Relaxed structures from a DFT study of HCN adsorbed on Si-terminated hexagonal MoSi2(10-11)

They can include metastable forms and reference structures, such as a clean host or a free molecule. Learned potentials proposed many of the starting structures, and made any amorphous part.

A slab (CHMo18NSi42), relaxed in rev-vdW-DF2 with the first 27 atoms held:
63
Lattice="10.3614 0 0 -1.1248 10.3002 0 0 0 22.5" pbc="T T F"
Si 4.466 0.665 6
Si 9.451 2.389 6.018
Si 7.545 4.098 6
Si 2.169 5.822 6.018
Si 0.262 7.532 6
Si 5.248 9.255 6.018
Si 1.502 1.751 6.596
Si 4.58 5.184 6.596
Si 7.659 8.617 6.596
Si 7.383 1.099 7.139
Mo 5.476 2.832 7.148
Si 0.1 4.532 7.139
Mo 8.555 6.265 7.148
Si 3.179 7.965 7.139
Mo 1.273 9.699 7.148
Mo 9.818 0.487 7.717
Mo 2.536 3.92 7.717
Mo 5.614 7.354 7.717
Si 3.408 1.566 8.296
Mo 8.417 3.292 8.287
Si 6.487 4.999 8.296
Mo 1.134 6.726 8.287
Si -0.796 8.433 8.296
Mo 4.213 10.159 8.287
Si 0.491 2.657 8.839
Si 3.57 6.09 8.839
Si 6.649 9.524 8.839
Si 1.414 0.362 9.347
Si 6.347 2.101 9.417
Si 4.465 3.799 9.357
Si 9.426 5.563 9.431
Si 7.547 7.244 9.386
Si 2.157 8.968 9.423
Si 4.537 8.343 10.05
Si 8.731 1.49 10.116
Si 1.454 4.91 10.09
Mo 2.313 2.559 10.51
Mo 5.433 5.991 10.476
Mo 8.508 9.441 10.495
Si 4.275 0.839 10.599
Si 7.343 4.243 10.608
Si 0.081 7.683 10.598
Mo 9.742 3.639 11.144
Mo 6.714 0.169 11.195
Mo 2.502 7.031 11.152
Mo 5.246 3.061 11.596
Mo 8.354 6.52 11.642
Mo 1.099 9.892 11.609
Si 0.365 1.178 11.68
Si 3.434 4.732 11.73
Si 6.344 8.031 11.782
Si 3.484 9.237 12.237
Si 7.505 2.297 12.332
Si 0.429 5.798 12.295
Si 3.302 1.731 12.846
Si 6.258 5.163 12.838
Si -0.852 8.61 12.834
N -0.09 2.402 12.921
Si 4.482 6.825 12.881
Si 7.441 9.867 12.893
Si 1.494 3.415 12.977
C 9.02 2.954 13.192
H 8.999 3.716 13.98

A slab (CHMo18NSi42), relaxed in rev-vdW-DF2 with the first 27 atoms held:
63
Lattice="10.3614 0 0 -1.1248 10.3002 0 0 0 22.5" pbc="T T F"
Si 4.466 0.665 6
Si 9.451 2.389 6.018
Si 7.545 4.098 6
Si 2.169 5.822 6.018
Si 0.262 7.532 6
Si 5.248 9.255 6.018
Si 1.502 1.751 6.596
Si 4.58 5.184 6.596
Si 7.659 8.617 6.596
Si 7.383 1.099 7.139
Mo 5.476 2.832 7.148
Si 0.1 4.532 7.139
Mo 8.555 6.265 7.148
Si 3.179 7.965 7.139
Mo 1.273 9.699 7.148
Mo 9.818 0.487 7.717
Mo 2.536 3.92 7.717
Mo 5.614 7.354 7.717
Si 3.408 1.566 8.296
Mo 8.417 3.292 8.287
Si 6.487 4.999 8.296
Mo 1.134 6.726 8.287
Si -0.796 8.433 8.296
Mo 4.213 10.159 8.287
Si 0.491 2.657 8.839
Si 3.57 6.09 8.839
Si 6.649 9.524 8.839
Si 4.473 3.804 9.347
Si 1.399 0.369 9.361
Si 6.359 2.092 9.433
Si 9.431 5.529 9.44
Si 7.551 7.241 9.372
Si 2.167 8.978 9.425
Si 8.765 1.491 10.144
Si 1.476 4.918 10.08
Si 4.566 8.347 10.071
Mo 2.339 2.56 10.48
Mo 5.423 5.988 10.466
Mo 8.501 9.42 10.469
Si 4.292 0.848 10.589
Si 7.358 4.25 10.606
Si 0.065 7.708 10.586
Mo 6.75 0.178 11.246
Mo 9.809 3.641 11.181
Mo 2.497 7.074 11.155
Mo 5.209 3.088 11.578
Mo 8.328 6.496 11.623
Mo 1.078 9.9 11.597
Si 0.432 1.287 11.846
Si 3.385 4.753 11.804
Si 6.435 8.094 11.8
Si 0.38 5.877 12.239
Si 3.482 9.275 12.24
Si 7.417 2.395 12.376
Si 3.227 1.718 12.834
Si 1.589 3.534 12.85
Si 6.276 5.174 12.816
Si 4.535 6.874 12.838
Si 9.397 8.599 12.824
Si 7.626 10.262 12.866
C 9.032 2.705 13.208
N 9.72 1.425 13.269
H 9.152 3.359 14.08

A slab (CHMo18NSi42), relaxed in rev-vdW-DF2 with the first 27 atoms held:
63
Lattice="10.3614 0 0 -1.1248 10.3002 0 0 0 22.5" pbc="T T F"
Si 4.466 0.665 6
Si 9.451 2.389 6.018
Si 7.545 4.098 6
Si 2.169 5.822 6.018
Si 0.262 7.532 6
Si 5.248 9.255 6.018
Si 1.502 1.751 6.596
Si 4.58 5.184 6.596
Si 7.659 8.617 6.596
Si 7.383 1.099 7.139
Mo 5.476 2.832 7.148
Si 0.1 4.532 7.139
Mo 8.555 6.265 7.148
Si 3.179 7.965 7.139
Mo 1.273 9.699 7.148
Mo 9.818 0.487 7.717
Mo 2.536 3.92 7.717
Mo 5.614 7.354 7.717
Si 3.408 1.566 8.296
Mo 8.417 3.292 8.287
Si 6.487 4.999 8.296
Mo 1.134 6.726 8.287
Si -0.796 8.433 8.296
Mo 4.213 10.159 8.287
Si 0.491 2.657 8.839
Si 3.57 6.09 8.839
Si 6.649 9.524 8.839
Si 7.583 7.219 9.336
Si 1.397 0.375 9.352
Si 6.347 2.146 9.416
Si 4.462 3.809 9.394
Si 9.446 5.519 9.428
Si 2.129 8.961 9.428
Si 8.74 1.481 10.076
Si 1.481 4.896 10.067
Si 4.507 8.351 10.104
Mo 2.357 2.544 10.466
Mo 5.411 6.029 10.502
Mo 8.475 9.43 10.51
Si 4.268 0.804 10.644
Si 7.347 4.266 10.64
Si 0.069 7.704 10.593
Mo 6.697 0.203 11.059
Mo 9.792 3.591 11.174
Mo 2.496 7.001 11.189
Mo 5.27 3.064 11.641
Mo 8.374 6.454 11.606
Si 6.577 8.091 11.606
Mo 1.016 9.928 11.602
Si 0.355 1.305 11.714
Si 3.37 4.667 11.824
Si 0.396 5.812 12.225
Si 7.684 2.337 12.283
Si 3.299 9.181 12.301
Si 3.196 1.726 12.849
Si 1.473 3.416 12.831
Si -0.937 8.602 12.835
Si 6.255 5.226 12.876
Si 4.406 6.847 12.918
N 5.983 9.216 12.854
Si 7.464 10.291 12.979
C 4.748 8.736 13.486
H 4.675 8.925 14.567
